Relaxed crystal structures

Zr3N4 (P4/mmm), relaxed in r2SCAN:
{"group": "P4/mmm", "cell": {"a": 3.167, "c": 9.303}, "sites": [["N", "1a", 0, 0, 0], ["Zr", "2g", 0, 0, 0.2069], ["N", "2h", 0.5, 0.5, 0.2604], ["Zr", "1d", 0.5, 0.5, 0.5], ["N", "1b", 0, 0, 0.5]]}

ZrNb2N4 (P4/mmm), relaxed in r2SCAN:
{"group": "P4/mmm", "cell": {"a": 3.087, "c": 8.915}, "sites": [["N", "1a", 0, 0, 0], ["Nb", "2g", 0, 0, 0.2075], ["N", "2h", 0.5, 0.5, 0.2444], ["Zr", "1d", 0.5, 0.5, 0.5], ["N", "1b", 0, 0, 0.5]]}

Hf3Nb2N6 (P4/mmm), relaxed in r2SCAN:
{"group": "P4/mmm", "cell": {"a": 3.122, "c": 13.416}, "sites": [["N", "1a", 0, 0, 0], ["Nb", "2g", 0, 0, 0.1378], ["N", "2h", 0.5, 0.5, 0.1629], ["Hf", "2h", 0.5, 0.5, 0.3264], ["N", "2g", 0, 0, 0.3282], ["Hf", "1b", 0, 0, 0.5], ["N", "1d", 0.5, 0.5, 0.5]]}

Li5ZrN3 (R3m), relaxed in r2SCAN:
{"group": "R3m", "cell": {"a": 3.334, "c": 26.244}, "sites": [["Zr", "3a", 0, 0, 0], ["N", "3a", 0, 0, 0.3789], ["N", "3a", 0, 0, 0.8307], ["N", "3a", 0, 0, 0.6192], ["Li", "3a", 0, 0, 0.7455], ["Li", "3a", 0, 0, 0.4567], ["Li", "3a", 0, 0, 0.1624], ["Li", "3a", 0, 0, 0.5373], ["Li", "3a", 0, 0, 0.9082]]}

Li2ZrN2 (R-3m), relaxed in r2SCAN:
{"group": "R-3m", "cell": {"a": 3.25, "c": 17.227}, "sites": [["Zr", "3a", 0, 0, 0], ["N", "6c", 0, 0, 0.2595], ["Li", "6c", 0, 0, 0.1388]]}

LiZr2N3 (R-3m), relaxed in r2SCAN:
{"group": "R-3m", "cell": {"a": 3.384, "c": 41.738}, "sites": [["N", "6c", 0, 0, 0.1455], ["Zr", "6c", 0, 0, 0.7989], ["N", "6c", 0, 0, 0.425], ["Zr", "6c", 0, 0, 0.0642], ["N", "6c", 0, 0, 0.7025], ["Li", "6c", 0, 0, 0.348]]}

LiZr2N3 (R-3m), relaxed in r2SCAN:
{"group": "R-3m", "cell": {"a": 3.311, "c": 47.351}, "sites": [["N", "6c", 0, 0, 0.1323], ["Zr", "6c", 0, 0, 0.4508], ["N", "6c", 0, 0, 0.7486], ["Zr", "6c", 0, 0, 0.0572], ["N", "6c", 0, 0, 0.3651], ["Li", "6c", 0, 0, 0.6799]]}

LiHfZrN3 (R-3m), relaxed in r2SCAN:
{"group": "R-3m", "cell": {"a": 3.373, "c": 41.486}, "sites": [["N", "6c", 0, 0, 0.1457], ["Hf", "6c", 0, 0, 0.7993], ["N", "6c", 0, 0, 0.4258], ["Zr", "6c", 0, 0, 0.0647], ["N", "6c", 0, 0, 0.7027], ["Li", "6c", 0, 0, 0.3481]]}

Li2Zr5N7 (R3m), relaxed in r2SCAN:
{"group": "R3m", "cell": {"a": 3.354, "c": 49.967}, "sites": [["N", "3a", 0, 0, 0.3635], ["Zr", "3a", 0, 0, 0.054], ["N", "3a", 0, 0, 0.7473], ["Zr", "3a", 0, 0, 0.4404], ["N", "3a", 0, 0, 0.1304], ["Zr", "3a", 0, 0, 0.8309], ["N", "3a", 0, 0, 0.5092], ["N", "3a", 0, 0, 0.8779], ["Zr", "3a", 0, 0, 0.556], ["N", "3a", 0, 0, 0.2566], ["Zr", "3a", 0, 0, 0.9465], ["N", "3a", 0, 0, 0.637], ["Li", "3a", 0, 0, 0.6794], ["Li", "3a", 0, 0, 0.3213]]}

LiZr2N3 (Immm), relaxed in r2SCAN:
{"group": "Immm", "cell": {"a": 3.25, "b": 9.899, "c": 4.368}, "sites": [["Li", "2a", 0, 0, 0], ["Zr", "4g", 0, 0.3388, 0], ["N", "2c", 0.5, 0.5, 0], ["N", "4h", 0, 0.3096, 0.5]]}
